Relaxed structures from a DFT study of S substituting for Mo at the (112)[1-10] symmetric tilt grain boundary in C11b MoSi2

They can include metastable forms and reference structures, such as a clean host or a free molecule. Learned potentials proposed many of the starting structures, and made any amorphous part.

A bicrystal and its third vector (Mo55SSi112), relaxed in r2SCAN:
168
Lattice="9.056 0 0 4.528 9.0347 0 0 0 28.27" pbc="T T T"
Mo 1.129 0.517 0
Mo 5.657 0.517 0
Mo 5.658 5.034 0
Mo 10.186 5.034 0
Si 3.393 4.014 1.13
Si 7.922 4.014 1.13
Si 7.921 8.531 1.13
Si 12.449 8.532 1.13
Si 5.657 2.734 1.343
Si 10.185 2.734 1.343
Si 5.657 7.252 1.343
Si 10.185 7.252 1.343
Mo 3.394 1.692 2.199
Mo 7.922 1.692 2.2
Mo 3.394 6.21 2.199
Mo 7.922 6.209 2.199
Si 1.129 0.558 2.747
Si 5.658 0.558 2.746
Si 5.658 5.075 2.746
Si 10.186 5.075 2.747
Si 3.393 3.955 3.556
Si 7.922 3.954 3.556
Si 7.922 8.471 3.555
Si 12.45 8.472 3.555
Mo 5.657 2.819 4.088
Mo 10.186 2.819 4.089
Mo 5.658 7.336 4.088
Mo 10.186 7.336 4.088
Si 3.394 1.699 4.741
Si 7.922 1.699 4.743
Si 3.394 6.217 4.742
Si 7.922 6.216 4.743
Si 1.129 0.55 5.414
Si 5.659 0.55 5.413
Si 5.658 5.067 5.41
Si 10.186 5.066 5.414
Mo 3.393 3.951 6.086
Mo 7.922 3.951 6.086
Mo 7.924 8.468 6.086
Mo 12.449 8.469 6.083
Si 5.658 2.83 6.701
Si 10.186 2.83 6.706
Si 5.659 7.349 6.702
Si 10.186 7.347 6.701
Si 3.393 1.681 7.392
Si 7.924 1.683 7.402
Si 3.394 6.202 7.39
Si 7.923 6.199 7.396
Mo 1.129 0.561 8.01
Mo 5.658 0.562 8.012
Mo 5.66 5.077 8.003
Mo 10.184 5.076 8.015
Si 3.397 3.968 8.703
Si 7.925 3.963 8.694
Si 7.92 8.483 8.69
Si 12.45 8.483 8.689
Si 5.661 2.809 9.337
Si 10.195 2.81 9.364
Si 5.659 7.329 9.351
Si 10.181 7.331 9.352
Mo 3.382 1.686 10.005
Mo 7.94 1.69 10.02
Mo 3.389 6.216 9.974
Mo 7.923 6.209 10.006
Si 5.653 0.549 10.553
Si 1.124 0.553 10.557
Si 5.675 5.068 10.55
Si 10.197 5.074 10.563
Si 3.428 4.008 11.376
Si 7.912 3.96 11.372
Si 7.902 8.446 11.352
Si 12.436 8.452 11.375
Mo 5.689 2.786 11.835
Mo 5.643 7.322 11.891
Mo 10.16 7.341 11.893
Mo 10.183 2.819 11.979
Si 3.482 1.71 12.646
Si 3.372 6.266 12.712
Si 7.899 1.763 12.784
Si 7.836 6.275 12.777
Si 1.087 0.444 12.994
Si 5.676 0.501 12.996
Si 5.533 4.959 13.021
Si 10.035 5.087 13.008
S 2.468 3.21 14.135
Mo 7.858 3.961 14.135
Mo 7.873 8.525 14.135
Mo 12.431 8.479 14.135
Si 5.531 4.959 15.249
Si 1.087 0.444 15.276
Si 5.676 0.502 15.274
Si 10.034 5.087 15.262
Si 7.899 1.763 15.486
Si 7.835 6.275 15.493
Si 3.481 1.709 15.624
Si 3.371 6.266 15.558
Mo 10.183 2.819 16.292
Mo 5.688 2.786 16.436
Mo 5.642 7.322 16.379
Mo 10.159 7.341 16.377
Si 3.428 4.009 16.894
Si 7.911 3.96 16.898
Si 7.902 8.446 16.918
Si 12.436 8.452 16.895
Si 5.653 0.549 17.717
Si 1.124 0.553 17.713
Si 5.674 5.068 17.72
Si 10.197 5.074 17.708
Mo 3.382 1.686 18.265
Mo 7.94 1.69 18.25
Mo 3.389 6.216 18.296
Mo 7.923 6.209 18.264
Si 5.661 2.809 18.933
Si 10.195 2.81 18.907
Si 5.658 7.329 18.919
Si 10.181 7.331 18.918
Si 3.397 3.968 19.567
Si 7.925 3.963 19.576
Si 7.92 8.483 19.58
Si 12.45 8.483 19.581
Mo 1.129 0.561 20.26
Mo 5.658 0.562 20.258
Mo 5.66 5.078 20.267
Mo 10.184 5.076 20.255
Si 3.393 1.681 20.878
Si 7.924 1.683 20.869
Si 3.393 6.202 20.88
Si 7.922 6.199 20.874
Si 5.657 2.83 21.569
Si 10.186 2.83 21.564
Si 5.658 7.349 21.568
Si 10.186 7.347 21.569
Mo 3.393 3.95 22.184
Mo 7.922 3.95 22.184
Mo 7.923 8.468 22.183
Mo 12.448 8.469 22.187
Si 1.129 0.55 22.856
Si 5.658 0.55 22.857
Si 5.658 5.067 22.86
Si 10.186 5.066 22.856
Si 3.393 1.699 23.529
Si 7.922 1.699 23.527
Si 3.393 6.217 23.528
Si 7.922 6.216 23.527
Mo 5.657 2.819 24.182
Mo 10.186 2.819 24.181
Mo 5.658 7.336 24.182
Mo 10.185 7.336 24.182
Si 3.393 3.955 24.714
Si 7.922 3.954 24.714
Si 7.922 8.471 24.714
Si 12.45 8.472 24.715
Si 1.129 0.558 25.523
Si 5.657 0.558 25.524
Si 5.657 5.075 25.524
Si 10.186 5.075 25.523
Mo 3.394 1.692 26.071
Mo 7.922 1.692 26.07
Mo 3.393 6.209 26.071
Mo 7.921 6.209 26.071
Si 5.657 2.734 26.927
Si 10.185 2.734 26.927
Si 5.657 7.252 26.927
Si 10.185 7.252 26.927
Si 3.393 4.014 27.14
Si 7.922 4.014 27.14
Si 7.921 8.531 27.14
Si 12.449 8.532 27.14

A bicrystal and its third vector (Mo27SSi56), relaxed in r2SCAN:
84
Lattice="4.528 4.5174 0 -4.528 4.5174 -0.0001 0.0004 -0.0003 28.3603" pbc="T T T"
Mo -3.39 5.041 0.001
Mo 1.139 5.04 0.001
Si -1.125 4.021 1.132
Si 3.403 4.021 1.132
Si 1.139 2.741 1.346
Si 1.139 7.258 1.345
Mo -1.125 1.699 2.201
Mo -1.125 6.216 2.201
Si -3.389 5.082 2.748
Si 1.139 5.082 2.749
Si -1.125 3.961 3.557
Si 3.402 3.961 3.559
Mo 1.139 2.826 4.09
Mo 1.139 7.344 4.09
Si -1.126 1.706 4.744
Si -1.125 6.224 4.743
Si -3.39 5.075 5.415
Si 1.139 5.074 5.417
Mo -1.124 3.959 6.087
Mo 3.401 3.959 6.089
Si 1.139 2.838 6.705
Si 1.138 7.356 6.702
Si -1.124 1.691 7.395
Si -1.126 6.205 7.394
Mo -3.392 5.085 8.007
Mo 1.141 5.086 8.019
Si -1.124 3.976 8.694
Si 3.403 3.975 8.704
Si 1.135 7.337 9.333
Si 1.148 2.815 9.361
Mo -1.113 1.706 10.003
Mo -1.138 6.21 10.003
Si -3.381 5.082 10.567
Si 1.14 5.071 10.577
Si -1.153 3.934 11.385
Si 3.418 3.996 11.376
Mo 1.138 7.321 11.826
Mo 1.127 2.829 11.982
Si -1.118 6.192 12.632
Si -1.162 1.771 12.763
Si -3.57 4.925 13.042
Si 1.062 5.106 13.052
S 2.456 3.152 14.181
Mo -1.228 3.968 14.183
Si -3.568 4.923 15.321
Si 1.064 5.105 15.312
Si -1.161 1.77 15.6
Si -1.116 6.191 15.731
Mo 1.128 2.828 16.381
Mo 1.138 7.32 16.537
Si -1.152 3.933 16.978
Si 3.419 3.995 16.987
Si -3.381 5.082 17.796
Si 1.141 5.07 17.787
Mo -1.113 1.706 18.361
Mo -1.138 6.209 18.36
Si 1.149 2.815 19.002
Si 1.135 7.336 19.03
Si -1.123 3.976 19.669
Si 3.404 3.975 19.659
Mo 1.141 5.085 20.344
Mo -3.392 5.084 20.356
Si -1.124 1.691 20.968
Si -1.126 6.204 20.969
Si 1.139 2.838 21.658
Si 1.139 7.356 21.661
Mo -1.124 3.958 22.276
Mo 3.402 3.958 22.275
Si -3.389 5.074 22.948
Si 1.14 5.073 22.946
Si -1.125 1.706 23.619
Si -1.124 6.223 23.619
Mo 1.139 2.825 24.273
Mo 1.14 7.343 24.274
Si -1.124 3.96 24.806
Si 3.403 3.961 24.804
Si -3.389 5.081 25.615
Si 1.14 5.081 25.614
Mo -1.125 1.698 26.162
Mo -1.124 6.215 26.162
Si 1.139 2.74 27.017
Si 1.139 7.258 27.018
Si -1.125 4.02 27.232
Si 3.403 4.021 27.231

A bicrystal and its third vector (Mo13SSi28), relaxed in r2SCAN:
42
Lattice="4.528 0 0.0002 0 4.5174 0 0.001 0.0002 28.6422" pbc="T T T"
Mo 1.161 0.523 0.001
Si 3.425 4.021 1.13
Si 1.16 2.741 1.345
Mo 3.423 1.698 2.201
Si 1.159 0.566 2.747
Si 3.422 3.962 3.557
Mo 1.158 2.827 4.093
Si 3.422 1.709 4.739
Si 1.157 0.56 5.419
Mo 3.422 3.962 6.089
Si 1.157 2.846 6.702
Si 3.421 1.693 7.384
Mo 1.156 0.574 8.027
Si 3.426 3.986 8.692
Si 1.164 2.822 9.341
Mo 3.421 1.716 9.982
Si 1.16 0.561 10.609
Si 3.391 3.979 11.372
Mo 1.145 2.79 11.952
Si 3.346 1.779 12.578
Si 0.612 0.434 13.132
S 2.371 3.069 14.319
Si 0.621 0.436 15.512
Si 3.353 1.78 16.067
Mo 1.153 2.792 16.691
Si 3.399 3.982 17.269
Si 1.169 0.563 18.035
Mo 3.43 1.718 18.661
Si 1.174 2.824 19.303
Si 3.436 3.989 19.951
Mo 1.165 0.576 20.616
Si 3.43 1.695 21.26
Si 1.166 2.849 21.941
Mo 3.431 3.964 22.554
Si 1.166 0.562 23.225
Si 3.43 1.711 23.904
Mo 1.166 2.829 24.551
Si 3.43 3.963 25.087
Si 1.165 0.568 25.897
Mo 3.429 1.7 26.442
Si 1.164 2.742 27.298
Si 3.427 4.023 27.513
